Relaxed structures: Pnnm RuSb2(101) on Pn-3m Ag2O(100)

1 cell of RuSb2(101) on 2 of Ag2O(100), with [10-1] along [011]; the film is strained by −0.1% and −1.1% in the plane and +0.4% along its normal. The learned potential PET-MAD placed the film on the substrate, for up to three pairs of terminations. DFT then relaxed up to 6 Å on each side of the interface, with the rest of the substrate held and the rest of the film rigid, and the same atoms of each slab alone.

The interface (40 Ag, 20 O, 16 Ru and 32 Sb atoms), relaxed in r2SCAN+rVV10:
108
Lattice="4.7286 4.7286 0 -4.7286 4.7286 0 0 0 57.6" pbc="T T F"
Ag -1.149 1.167 6.633
Ag -1.149 5.896 6.633
O -2.673 2.689 6.86
O 2.055 2.689 6.86
Ag 1.121 1.397 8.131
Ag -1.383 3.624 8.132
Ag 3.346 3.624 8.132
Ag 1.121 6.126 8.131
O 0.004 0.011 9.22
O 0.004 4.739 9.22
Ag -3.551 3.559 10.435
Ag 1.177 3.559 10.435
Ag -1.169 1.176 10.451
Ag -1.169 5.904 10.451
O -2.364 2.364 11.63
O 2.364 2.364 11.63
Ag 1.182 1.182 12.812
Ag -1.182 3.546 12.812
Ag 3.546 3.546 12.812
Ag 1.182 5.911 12.812
O 0 0 13.994
O 0 4.729 13.994
Ag -1.182 1.182 15.176
Ag -3.546 3.546 15.176
Ag 1.182 3.546 15.176
Ag -1.182 5.911 15.176
O -2.364 2.364 16.358
O 2.364 2.364 16.358
Ag 1.182 1.182 17.541
Ag -1.182 3.546 17.541
Ag 3.546 3.546 17.541
Ag 1.182 5.911 17.541
O 0 0 18.723
O 0 4.729 18.723
Ag -1.182 1.182 19.905
Ag -3.546 3.546 19.905
Ag 1.182 3.546 19.905
Ag -1.182 5.911 19.905
O -2.364 2.364 21.087
O 2.364 2.364 21.087
Ag 1.182 1.182 22.269
Ag -1.182 3.546 22.269
Ag 3.546 3.546 22.269
Ag 1.182 5.911 22.269
O 0 0 23.451
O 0 4.729 23.451
Ag -1.009 1.33 24.637
Ag -3.365 3.685 24.601
Ag 1.329 3.717 24.619
Ag -1.036 6.093 24.596
O -2.029 2.662 25.805
O 2.672 2.711 25.771
Ag -1.051 4.075 26.973
Ag -3.143 6.191 27.031
Ag 1.3 6.418 27.01
Ag -0.779 8.535 26.976
O -4.14 4.777 28.183
O -0.226 5.571 28.151
Ag -1.108 1.728 28.597
Ag 1.544 3.839 28.564
Sb -0.401 5.979 30.14
Sb -3.702 4.552 30.16
Ru 1.997 2.175 30.782
Ru 1.947 6.95 30.782
Sb -0.402 3.226 31.083
Sb 2.998 4.552 31.086
Sb -2.683 5.67 33.014
Sb 0.711 7 33.012
Ru -1.642 3.311 33.527
Ru 3.082 3.316 33.529
Sb -0.644 0.937 34.02
Sb 0.709 4.313 34.023
Sb -2.974 3.327 35.812
Sb -1.629 6.716 35.815
Ru -0.598 4.357 36.337
Ru 4.129 4.356 36.337
Sb 0.432 1.996 36.859
Sb 1.777 5.398 36.863
Sb -1.915 4.385 38.643
Sb -0.57 7.775 38.646
Ru 0.459 0.687 39.168
Ru 0.461 5.416 39.167
Sb 1.491 3.055 39.689
Sb 2.836 6.457 39.693
Sb -0.857 5.444 41.474
Sb 0.489 8.834 41.477
Ru 1.518 1.745 41.999
Ru 1.52 6.475 41.998
Sb -0.834 2.787 42.524
Sb 2.549 4.113 42.52
Sb -3.181 5.164 44.307
Sb 0.202 6.503 44.304
Ru -2.15 2.805 44.828
Ru 2.577 2.804 44.829
Sb 0.225 3.846 45.354
Sb 3.608 5.172 45.35
Sb -2.106 6.233 47.157
Sb 1.28 7.577 47.157
Ru 3.638 3.843 47.623
Ru -1.109 3.863 47.622
Sb -0.063 1.518 48.13
Sb 1.296 4.892 48.135
Sb -2.313 4.014 50.149
Sb -0.941 7.367 50.146
Ru -0.004 0.329 50.372
Ru 0.105 4.952 50.372
Sb 1.014 2.618 50.94
Sb 2.393 5.969 50.945

The strained slab of Pnnm RuSb2(101) alone (16 Ru and 32 Sb atoms), relaxed in r2SCAN+rVV10:
48
Lattice="4.7286 4.7286 0 -4.7286 4.7286 0 0 0 34.56" pbc="T T F"
Sb -3.713 4.589 6.892
Sb -0.374 5.979 6.891
Ru 2.035 2.16 7.505
Ru 1.925 6.999 7.504
Sb -0.387 3.201 7.785
Sb 2.965 4.576 7.784
Sb -2.665 5.67 9.725
Sb 0.706 7.026 9.723
Ru -1.618 3.324 10.212
Ru 3.089 3.346 10.211
Sb -0.629 0.961 10.712
Sb 0.726 4.335 10.715
Sb -2.953 3.355 12.509
Sb -1.607 6.745 12.512
Ru -0.576 4.386 13.034
Ru 4.151 4.385 13.034
Sb 0.453 2.024 13.556
Sb 1.798 5.427 13.56
Sb -1.894 4.414 15.34
Sb -0.549 7.804 15.343
Ru 0.481 0.715 15.865
Ru 0.482 5.444 15.864
Sb 1.512 3.083 16.386
Sb 2.857 6.485 16.39
Sb -0.835 5.472 18.171
Sb 0.51 8.862 18.173
Ru 1.54 1.774 18.696
Ru 1.541 6.503 18.695
Sb -0.813 2.816 19.221
Sb 2.571 4.142 19.217
Sb -3.159 5.193 21.004
Sb 0.224 6.531 21.001
Ru -2.129 2.833 21.525
Ru 2.598 2.833 21.526
Sb 3.63 5.2 22.047
Sb 0.246 3.874 22.051
Sb -2.084 6.262 23.854
Sb 1.302 7.605 23.853
Ru -1.087 3.891 24.319
Ru 3.66 3.872 24.32
Sb -0.042 1.547 24.827
Sb 1.318 4.921 24.831
Sb -2.292 4.043 26.846
Sb -0.92 7.395 26.842
Ru 0.017 0.358 27.068
Ru 0.127 4.98 27.069
Sb 1.036 2.647 27.637
Sb 2.415 5.997 27.642
